Relaxed structures: I4/mmm In(110) on Pm-3n V3Ge(100)

2 cells of In(110) on 1 of V3Ge(100), with [001] along [010]; the film is strained by +1.1% and +0.2% in the plane and −1.1% along its normal. The learned potential PET-MAD placed the film on the substrate, for up to three pairs of terminations. DFT then relaxed up to 6 Å on each side of the interface, with the rest of the substrate held and the rest of the film rigid, and the same atoms of each slab alone.

The interface (Ge5In10V15), relaxed in r2SCAN+rVV10:
30
Lattice="4.7298 0 0 0 4.7298 0 0 0 34.56" pbc="T T F"
Ge 2.359 2.366 6.672
V 1.033 4.729 6.74
V 3.694 4.729 6.74
V 4.727 2.366 7.709
V 2.361 1.178 9.004
V 2.363 3.553 9.004
Ge 4.727 0 9.072
V 0 2.365 10.158
V 1.182 0 11.356
V 3.547 0 11.356
Ge 2.365 2.365 11.356
V 0 2.377 12.549
V 2.365 1.19 13.7
V 2.365 3.539 13.719
Ge 0 4.721 13.706
V 0 2.338 14.984
Ge 2.365 2.343 16.031
V 1.137 0.008 16.062
V 3.594 0.008 16.064
V 0.002 2.735 17.295
In 0.002 0.448 18.742
In 2.367 3.325 18.682
In 0.003 2.723 20.771
In 2.369 0.504 21.091
In 0.008 0.517 23.23
In 2.373 2.882 23.23
In 2.374 0.512 25.54
In 0.009 2.877 25.54
In 0.009 0.516 27.851
In 2.374 2.881 27.851

The strained slab of I4/mmm In(110) alone (In10), relaxed in r2SCAN+rVV10:
10
Lattice="4.7298 0 0 0 4.7298 0 0 0 22.4" pbc="T T F"
In 4.713 0.471 6.578
In 2.348 2.837 6.571
In 2.355 0.45 8.931
In 4.72 2.814 8.934
In 0.011 0.41 11.208
In 2.376 2.775 11.208
In 2.377 0.405 13.517
In 0.012 2.769 13.517
In 0.012 0.409 15.828
In 2.377 2.773 15.828

The interface (Ge5In10V15), relaxed in r2SCAN+rVV10:
30
Lattice="4.7298 0 0 0 4.7298 0 0 0 35.84" pbc="T T F"
V 4.724 2.364 7.01
Ge 4.727 4.729 7.951
V 2.363 1.23 8.168
V 2.363 3.496 8.156
V 0.002 2.365 9.134
V 1.189 0.002 10.413
V 3.545 0.002 10.413
Ge 2.367 2.367 10.487
V 0.003 2.365 11.612
Ge 4.724 0.001 12.766
V 2.36 1.177 12.791
V 2.36 3.554 12.79
V 4.72 2.366 13.976
V 1.175 0.002 15.117
V 3.526 0.001 15.111
Ge 2.352 2.366 15.147
V 4.717 2.366 16.413
Ge 4.708 0.001 17.354
V 2.343 1.191 17.483
V 2.342 3.54 17.485
In 4.66 2.363 19.249
In 2.246 0.005 20.048
In 2.051 2.385 22.041
In 4.492 0.027 22.063
In 2.139 0.038 24.335
In 4.504 2.403 24.335
In 4.505 0.033 26.645
In 2.141 2.398 26.645
In 2.141 0.037 28.956
In 4.506 2.402 28.956
